Relaxed crystal structures

Gd2RuO5 (Pnma), relaxed in r2SCAN:
{"group": "Pnma", "cell": {"a": 10.305, "b": 3.936, "c": 11.137}, "sites": [["Gd", "4c", 0.1024, 0.25, 0.2362], ["Gd", "4c", 0.1306, 0.25, 0.5735], ["Ru", "4c", 0.1841, 0.25, 0.8872], ["O", "4c", 0.4913, 0.25, 0.0915], ["O", "4c", 0.2211, 0.25, 0.052], ["O", "4c", 0.279, 0.25, 0.7364], ["O", "4c", 0.5342, 0.25, 0.713], ["O", "4c", 0.2744, 0.25, 0.3866]]}

Gd3RuO6 (Ia-3), relaxed in r2SCAN:
{"group": "Ia-3", "cell": {"a": 10.496}, "sites": [["Gd", "24d", 0.965, 0, 0.25], ["Ru", "8b", 0.25, 0.25, 0.25], ["O", "48e", 0.3837, 0.1592, 0.3755]]}

GdRuO3 (Pnma), relaxed in HSE06:
{"group": "Pbnm", "cell": {"a": 5.227, "b": 5.901, "c": 7.567}, "sites": [["Gd", "4c", 0.9694, 0.0764, 0.25], ["Ru", "4b", 0.5, 0, 0], ["O", "4c", 0.1195, 0.448, 0.25], ["O", "8d", 0.6835, 0.3098, 0.0552]]}

Gd3RuO6 (P21/c), relaxed in r2SCAN:
{"group": "P2_1/n", "cell": {"a": 5.57, "b": 5.887, "c": 8.038, "beta": 92.34}, "sites": [["Gd", "4e", 0.9727, 0.0694, 0.2525], ["Gd", "2c", 0, 0.5, 0], ["Ru", "2b", 0.5, 0, 0], ["O", "4e", 0.1426, 0.438, 0.2668], ["O", "4e", 0.6717, 0.2976, 0.0684], ["O", "4e", 0.1967, 0.1867, 0.9311]]}

GdRuO3 (Cmcm), relaxed in r2SCAN:
{"group": "Cmcm", "cell": {"a": 3.266, "b": 9.618, "c": 7.295}, "sites": [["Gd", "4c", 0, 0.2444, 0.25], ["Ru", "4a", 0, 0, 0], ["O", "4c", 0, 0.9143, 0.25], ["O", "8f", 0, 0.6319, 0.0509]]}
